Relaxed crystal structures

Y2Rh2O7 (Fd-3m), relaxed in revTPSS:
{"group": "Fd-3m", "origin": 2, "cell": {"a": 10.139}, "sites": [["Y", "16d", 0.5, 0.5, 0.5], ["Rh", "16c", 0, 0, 0], ["O", "48f", 0.336, 0.125, 0.125], ["O", "8b", 0.375, 0.375, 0.375]]}

SrLaRhTiO6 (P21), relaxed in revTPSS:
{"group": "P2_1", "cell": {"a": 5.575, "b": 5.535, "c": 7.858, "beta": 90.08}, "sites": [["La", "2a", 0.7478, 0.03, 0.0001], ["Sr", "2a", 0.7559, 0.9876, 0.5012], ["Ti", "2a", 0.2468, 0.0065, 0.7414], ["Rh", "2a", 0.7495, 0.5063, 0.7513], ["O", "2a", 0.8136, 0.4984, 0.0033], ["O", "2a", 0.6947, 0.5108, 0.4943], ["O", "2a", 0.4706, 0.2761, 0.7912], ["O", "2a", 0.0323, 0.7332, 0.7276], ["O", "2a", 0.481, 0.2858, 0.209], ["O", "2a", 0.0201, 0.7268, 0.272]]}

InRhO3 (Pnma), relaxed in revTPSS:
{"group": "Pbnm", "cell": {"a": 5.274, "b": 5.463, "c": 7.705}, "sites": [["In", "4c", 0.974, 0.0662, 0.25], ["Rh", "4b", 0.5, 0, 0], ["O", "4c", 0.1367, 0.4324, 0.25], ["O", "8d", 0.6945, 0.302, 0.0762]]}

YInRh2O6 (Pmc21), relaxed in revTPSS:
{"group": "Pmc2_1", "cell": {"a": 7.596, "b": 5.238, "c": 5.645}, "sites": [["Y", "2a", 0, 0.7188, 0.08], ["In", "2b", 0.5, 0.7765, 0.9241], ["Rh", "4c", 0.7486, 0.2531, -0.0047], ["O", "2a", 0, 0.883, 0.4466], ["O", "2b", 0.5, 0.6131, 0.5634], ["O", "4c", 0.8124, 0.4272, 0.3061], ["O", "4c", 0.6788, 0.0622, 0.6896]]}

Y3InRh4O12 (Pm), relaxed in r2SCAN:
{"group": "Pm", "cell": {"a": 5.241, "b": 7.596, "c": 5.683, "beta": 90.23}, "sites": [["Y", "1a", 0, 0, 0], ["Y", "1a", 0.4427, 0, 0.5015], ["Y", "1b", 0.4942, 0.5, 0.3395], ["In", "1b", 0.9403, 0.5, 0.8449], ["Rh", "2c", 0.4663, 0.2509, 0.9178], ["Rh", "2c", 0.9698, 0.2513, 0.4199], ["O", "1a", 0.6018, 0, 0.8709], ["O", "1a", 0.8394, 0, 0.3658], ["O", "1b", 0.0953, 0.5, 0.4904], ["O", "1b", 0.3255, 0.5, 0.9697], ["O", "2c", 0.151, 0.1835, 0.7249], ["O", "2c", 0.2928, 0.1914, 0.2315], ["O", "2c", 0.6559, 0.3174, 0.6177], ["O", "2c", 0.7887, 0.3172, 0.1051]]}

Y3InRh4O12 (Pmc21), relaxed in r2SCAN:
{"group": "Pmc2_1", "cell": {"a": 15.214, "b": 5.244, "c": 5.673}, "sites": [["In", "2b", 0.5, 0.7763, 0.9328], ["Y", "2a", 0, 0.7775, 0.9156], ["Y", "4c", 0.7505, 0.7211, 0.0814], ["Rh", "4c", 0.6238, 0.2539, 1.0016], ["Rh", "4c", 0.8746, 0.2492, -0.002], ["O", "2b", 0.5, 0.6107, 0.5735], ["O", "4c", 0.7487, 0.8812, 0.4497], ["O", "2a", 0, 0.6216, 0.5449], ["O", "4c", 0.658, 0.4314, 0.3086], ["O", "4c", 0.5888, 0.061, 0.6963], ["O", "4c", 0.8451, 0.4278, 0.309], ["O", "4c", 0.9057, 0.071, 0.6885]]}

Y3InRh4O12 (R3), relaxed in r2SCAN:
{"group": "R3", "cell": {"a": 5.496, "c": 27.113}, "sites": [["In", "3a", 0, 0, 0.1468], ["Y", "3a", 0, 0, 0.395], ["Y", "3a", 0, 0, 0.643], ["Y", "3a", 0, 0, 0.892], ["Rh", "3a", 0, 0, 0.0045], ["Rh", "3a", 0, 0, 0.255], ["Rh", "3a", 0, 0, 0.5045], ["Rh", "3a", 0, 0, 0.7542], ["O", "9b", 0.9357, 0.6394, 0.0398], ["O", "9b", 0.3587, 0.0684, 0.2899], ["O", "9b", 0.9328, 0.6442, 0.54], ["O", "9b", 0.3532, 0.0486, 0.7915]]}
